Relaxed point defects in BeZr2Th4Cl12 (P-1)

Each is one defect in a periodic cell, named by the atoms that it adds and removes. Nearby atoms may have rearranged, and its site needn't be the most stable one. Unless it was free, the lattice is the bulk crystal's, which may come from another functional.

One Cl vacancy (Be4Cl47Th16Zr8, net moment 1 μB), relaxed in r2SCAN+rVV10:
75
Lattice="10.9649 3.8983 -7.705 -11.1294 8.4508 -0.2818 22.8386 -4.3401 7.5239" pbc="T T T"
Cl 2.41 9.597 -7.342
Cl 5.178 6.415 -6.477
Cl 7.407 9.14 -5.686
Th 10.151 3.756 -5.229
Cl 1.473 6.542 -4.834
Cl 12.738 3.387 -4.39
Cl 12.433 8.522 -3.767
Cl 4 8.735 -3.695
Cl -4.442 8.833 -3.643
Cl 15.256 5.576 -3.252
Cl 6.877 5.722 -3.237
Th 15.054 8.322 -2.904
Th 6.602 8.467 -2.864
Th -1.837 8.574 -2.811
Cl 17.831 2.867 -2.44
Cl 9.376 2.974 -2.389
Cl 0.894 3.097 -2.328
Cl 17.696 8.287 -1.941
Cl 9.254 8.372 -1.942
Cl 0.805 8.499 -1.858
Cl -7.648 8.601 -1.811
Cl 19.984 5.623 -1.633
Cl 11.539 5.705 -1.646
Cl 3.1 5.828 -1.575
Zr 20.431 8.149 -1.224
Zr 11.973 8.231 -1.224
Zr 3.528 8.352 -1.17
Zr -4.919 8.46 -1.119
Cl 22.765 2.396 -0.823
Th 22.569 5.399 -0.759
Cl 14.32 2.514 -0.737
Cl 5.871 2.624 -0.694
Th 14.125 5.503 -0.73
Th 5.695 5.621 -0.717
Th -2.755 5.732 -0.657
Be 22.683 7.994 -0.463
Be 14.214 8.11 -0.419
Be 5.775 8.228 -0.385
Be -2.672 8.338 -0.334
Th 25.428 2.27 0.16
Th 16.994 2.385 0.222
Cl 16.794 5.382 0.244
Th 8.542 2.493 0.275
Cl 8.359 5.489 0.26
Cl -0.094 5.593 0.327
Th 0.095 2.567 0.401
Zr 27.59 -0.454 0.654
Zr 19.153 -0.349 0.675
Zr 10.7 -0.241 0.743
Zr 2.254 -0.137 0.798
Cl 19.591 2.177 1.072
Cl 11.133 2.287 1.144
Cl 2.704 2.378 1.205
Cl 30.329 -0.585 1.374
Cl 21.868 -0.501 1.374
Cl 13.429 -0.388 1.435
Cl 4.979 -0.297 1.483
Cl 13.286 5.047 1.936
Cl 21.727 4.971 1.901
Cl 4.856 5.143 1.955
Th 24.501 -0.548 2.346
Th 16.073 -0.455 2.374
Th 7.622 -0.345 2.427
Cl 15.877 2.29 2.751
Cl 7.426 2.4 2.806
Cl 27.108 -0.807 3.182
Cl 18.678 -0.719 3.202
Cl 10.223 -0.609 3.268
Cl 9.938 4.619 3.953
Cl 21.19 1.487 4.334
Cl 12.717 1.61 4.413
Th 12.544 4.364 4.779
Cl 15.295 -1.17 5.195
Cl 17.489 1.59 6.003
Cl 20.274 -1.594 6.935
